Relaxed structures from a DFT study of Sr in place of Hf paired with a vacancy of O at the 180° domain wall on (010) in polar orthorhombic (Pca21) Hf0.5Zr0.5O2

They can include metastable forms and reference structures, such as a clean host or a free molecule. Learned potentials proposed many of the starting structures, and made any amorphous part.

The defect with the wall at one place (Hf27O111SrZr28), relaxed in r2SCAN+rVV10:
167
Lattice="5.0629 5.2509 0 -5.0629 5.2509 0 0.001 0.0001 35.2089" pbc="T T T"
O -1.196 1.371 0.228
O -3.744 6.501 0.232
O 1.319 6.501 0.232
O -1.197 6.622 0.228
Hf 0.094 2.801 1.146
Hf 0.094 8.052 1.146
Zr -2.438 5.072 1.151
Zr 2.625 5.073 1.152
O -3.093 3.268 2.099
O 1.97 3.268 2.1
O -0.552 4.556 2.127
O -0.551 9.807 2.127
O -0.542 1.936 2.876
O -3.086 5.892 2.901
O 1.977 5.892 2.901
O -0.543 7.186 2.876
Hf 0.1 0.173 3.839
Hf 0.099 5.424 3.84
Zr -2.433 7.701 3.833
Zr 2.631 7.702 3.833
O -1.168 3.861 4.801
O -3.715 4.011 4.798
O 1.349 4.011 4.799
O -1.169 9.111 4.799
O -1.164 1.229 5.212
O -1.164 6.48 5.215
O -3.711 6.642 5.217
O 1.352 6.642 5.215
Hf 0.083 2.793 6.159
Zr -2.449 5.084 6.168
Zr 2.616 5.083 6.164
Hf 0.083 8.044 6.159
O -3.144 3.293 7.136
O 1.919 3.294 7.14
O -0.603 4.535 7.167
O -0.601 9.789 7.159
O -0.601 1.917 7.862
O -3.139 5.909 7.894
O 1.915 5.918 7.887
O -0.602 7.172 7.867
Hf 0.073 5.426 8.85
Zr 2.604 7.705 8.842
Hf 0.07 0.164 8.853
Zr -2.46 7.714 8.85
O -1.19 3.854 9.835
O -3.74 4.013 9.826
O 1.324 4.038 9.819
O -1.195 9.102 9.82
O 1.325 1.399 10.219
O -1.184 6.47 10.234
O 3.872 6.47 10.206
O 1.331 6.656 10.23
Hf 0.059 2.791 11.17
Zr -2.47 5.073 11.176
Zr 2.583 5.105 11.2
Hf 0.055 8.035 11.19
O 1.885 3.307 12.138
O 1.861 8.561 12.195
O -0.659 9.776 12.166
O -0.666 4.512 12.255
O -0.671 1.916 12.824
O -3.173 5.935 12.864
O 1.857 5.933 12.939
O -0.616 7.158 12.904
Hf 0.075 0.163 13.817
Zr -2.492 7.706 13.832
Hf 0.045 5.404 13.916
Zr 2.597 7.73 13.903
O 1.351 3.974 14.821
O -3.74 4.049 14.895
O -1.188 9.119 14.851
O 1.211 1.472 15.123
O -1.187 3.833 15.056
O 3.841 6.405 15.082
O -1.281 6.426 15.234
O 1.296 6.673 15.339
Zr 2.623 5.073 16.104
Hf 0.069 2.731 16.344
Zr -2.575 5.133 16.295
Hf -0.056 8 16.271
O 1.052 4.335 17.305
O 3.626 3.91 17.414
O 1.359 8.841 17.426
O -1.341 1.636 17.501
O -3.417 6.74 17.53
O -1.379 4.307 17.711
O -0.561 6.822 17.842
Sr -4.966 5.337 18.822
Zr -2.32 2.732 18.983
Hf 0.118 5.21 18.965
Zr -2.213 7.681 19.032
O 1.56 4.032 19.928
O 1.399 6.64 19.943
O -0.952 3.816 20.062
O -3.491 4.027 20.116
O -1.043 8.934 20.139
O -1.062 6.402 20.313
O -1.183 1.392 20.435
O -3.519 6.693 20.377
Zr 2.821 5.075 21.323
Hf 0.297 7.975 21.334
Hf 0.251 2.728 21.385
Zr -2.324 5.111 21.414
O -0.462 4.527 22.347
O -0.428 9.797 22.333
O -3.002 3.261 22.36
O 2.053 3.301 22.35
O 1.996 5.937 22.991
O -0.513 7.153 23.024
O -0.459 1.913 23.109
O -3.035 5.897 23.127
Hf 0.175 5.419 24.028
Zr -2.362 7.706 24.044
Zr -2.347 2.436 24.055
Hf -4.888 5.406 24.063
O -3.666 3.868 24.994
O 1.394 3.886 24.985
O -1.121 3.988 24.986
O -1.123 9.232 24.983
O -1.092 1.227 25.448
O -1.084 6.493 25.422
O -3.638 6.624 25.445
O 1.431 6.609 25.405
Hf 0.123 2.799 26.349
Hf 0.126 8.04 26.348
Zr -2.404 5.069 26.352
Zr 2.655 5.059 26.363
O -1.765 3.258 27.304
O 0.759 4.55 27.338
O -4.308 4.551 27.334
O -1.761 8.506 27.304
O 0.731 1.927 28.085
O -1.782 5.891 28.104
O 3.275 5.887 28.113
O 0.743 7.17 28.073
Hf 0.081 0.164 29.044
Hf 0.082 5.416 29.047
Zr -2.453 7.696 29.038
Zr 2.615 7.697 29.037
O 1.337 3.857 30.001
O -1.18 4.002 29.996
O 1.337 9.107 29.999
O -1.18 9.251 29.996
O -1.184 1.375 30.428
O -3.731 6.483 30.424
O 1.331 6.485 30.424
O -1.185 6.626 30.424
Hf 0.069 2.794 31.36
Zr -2.462 5.071 31.366
Zr 2.601 5.072 31.365
Hf 0.068 8.045 31.359
O -1.812 3.265 32.315
O -4.358 4.556 32.339
O 0.705 4.557 32.339
O -1.812 8.516 32.314
O 0.706 1.933 33.092
O -1.817 5.888 33.119
O 3.245 5.887 33.12
O 0.705 7.184 33.092
Zr -2.468 7.696 34.048
Zr 2.594 7.696 34.048
Hf 0.062 0.174 34.054
Hf 0.062 5.426 34.054
O -1.166 3.878 34.985
O -3.713 3.994 34.988
O 1.35 3.994 34.988
O -1.166 9.129 34.985

The defect with the wall at one place (Hf27O111SrZr28), relaxed in r2SCAN+rVV10:
167
Lattice="5.0629 5.2509 0 -5.0629 5.2509 0 0.001 0.0001 35.2089" pbc="T T T"
O -1.206 1.381 0.237
O -3.754 6.507 0.241
O 1.309 6.507 0.241
O -1.206 6.632 0.237
Hf 0.094 2.813 1.148
Hf 0.094 8.063 1.148
Zr -2.439 5.08 1.154
Zr 2.623 5.081 1.155
O -3.084 3.278 2.106
O 1.979 3.278 2.107
O -0.542 4.569 2.135
O -0.541 9.82 2.135
O -0.52 1.946 2.882
O -3.062 5.908 2.907
O 2.001 5.908 2.907
O -0.52 7.197 2.882
Hf 0.133 0.186 3.842
Hf 0.133 5.437 3.842
Zr -2.398 7.717 3.836
Zr 2.665 7.718 3.836
O -1.125 3.876 4.806
O -3.671 4.027 4.802
O 1.392 4.027 4.803
O -1.126 9.127 4.805
O -1.119 1.248 5.22
O -1.118 6.5 5.222
O -3.666 6.656 5.222
O 1.397 6.656 5.223
Hf 0.137 2.814 6.16
Zr -2.394 5.099 6.168
Zr 2.669 5.099 6.166
Hf 0.138 8.065 6.16
O -3.074 3.307 7.139
O 1.987 3.309 7.139
O -0.53 4.561 7.167
O -0.531 9.812 7.164
O -0.522 1.938 7.871
O -3.06 5.933 7.897
O 2.002 5.935 7.9
O -0.518 7.192 7.875
Zr -2.374 2.476 8.847
Zr -2.372 7.735 8.847
Hf 0.155 0.193 8.852
Hf 0.159 5.446 8.854
O -1.095 3.88 9.822
O -3.644 4.038 9.815
O 1.419 4.048 9.819
O -1.1 9.135 9.82
O -1.09 1.26 10.231
O -1.09 6.507 10.234
O -3.64 6.67 10.221
O 1.427 6.667 10.242
Hf 0.169 2.826 11.169
Zr -2.367 5.101 11.165
Zr 2.703 5.111 11.192
Hf 0.166 8.08 11.181
O 2.026 3.314 12.131
O -3.035 3.308 12.154
O -0.504 4.574 12.19
O -0.484 9.84 12.156
O -0.502 1.981 12.898
O -3.055 5.944 12.874
O -0.479 7.204 12.899
O 2.046 5.93 12.956
Zr -2.385 7.694 13.844
Hf 0.173 0.239 13.865
Zr -2.36 2.499 13.882
Hf 0.177 5.445 13.876
O 1.403 3.903 14.809
O -3.681 3.987 14.832
O -1.109 9.259 14.788
O -1.139 4.011 14.911
O -1.1 6.51 15.213
O -3.602 6.61 15.221
O -1.05 1.314 15.27
O 1.41 6.701 15.263
Hf 0.049 8.114 16.049
Hf 0.233 2.839 16.234
Zr 2.664 5.147 16.219
Zr -2.317 5.042 16.296
O 0.936 4.658 17.196
O -1.466 8.823 17.295
O 1.317 8.973 17.39
O -1.255 3.593 17.503
O 1.108 1.873 17.721
O -1.425 6.202 17.785
O 3.025 6.298 17.764
Sr -0.03 0.038 18.785
Hf -0.056 5.162 18.941
Zr -2.461 2.588 18.995
Zr -2.458 7.673 19.032
O 1.183 3.753 19.896
O 1.246 6.388 19.929
O -1.305 4.029 20.049
O 3.669 3.916 20.064
O 1.286 8.94 20.142
O -1.205 6.544 20.324
O -1.346 1.456 20.403
O -3.708 6.552 20.419
Hf 0.01 2.717 21.346
Zr 2.483 5.114 21.286
Hf -0.08 8.014 21.35
Zr -2.598 5.076 21.392
O 0.694 4.533 22.278
O -1.774 3.323 22.394
O -1.838 8.565 22.374
O 0.662 9.767 22.38
O 0.758 7.086 22.933
O 3.236 5.905 23.03
O 0.69 1.895 23.064
O -1.815 5.936 23.058
Hf -0.024 0.152 24.044
Hf -0.004 5.384 24
Zr -2.539 7.703 24.043
Zr 2.538 7.69 24.008
O 1.244 3.841 24.993
O -1.258 4.022 25.017
O 3.793 4.02 25.024
O 1.25 9.074 24.997
O -1.278 1.391 25.403
O -3.82 6.459 25.421
O 1.233 6.451 25.371
O -1.261 6.639 25.395
Hf -0.006 2.782 26.358
Zr -2.533 5.072 26.363
Zr 2.515 5.082 26.368
Hf -0.002 8.028 26.355
O -1.838 3.279 27.34
O -1.843 8.531 27.336
O 0.681 4.524 27.363
O 0.684 9.773 27.364
O 0.678 1.909 28.069
O -1.834 5.905 28.086
O 3.228 5.902 28.089
O 0.694 7.15 28.054
Hf 0.012 0.161 29.048
Zr -2.524 7.7 29.041
Zr 2.543 7.698 29.045
Hf 0.01 5.414 29.051
O 1.273 3.853 30.014
O -1.244 4.009 30.011
O 3.818 4.009 30.01
O 1.273 9.101 30.014
O -1.25 1.383 30.43
O -3.797 6.477 30.427
O 1.264 6.478 30.425
O -1.25 6.635 30.426
Hf 0.013 2.793 31.368
Zr -2.518 5.077 31.376
Zr 2.545 5.077 31.376
Hf 0.012 8.045 31.368
O -1.851 3.273 32.327
O -1.852 8.524 32.327
O 0.666 4.555 32.351
O 0.665 9.806 32.351
O 0.68 1.938 33.098
O -1.843 5.893 33.127
O 3.219 5.892 33.127
O 0.68 7.189 33.098
Hf 0.043 0.183 34.062
Hf 0.043 5.434 34.062
Zr -2.487 7.701 34.058
Zr 2.576 7.7 34.057
O -1.177 3.885 34.994
O -3.723 4.003 34.994
O 1.34 4.003 34.994
O -1.177 9.136 34.994
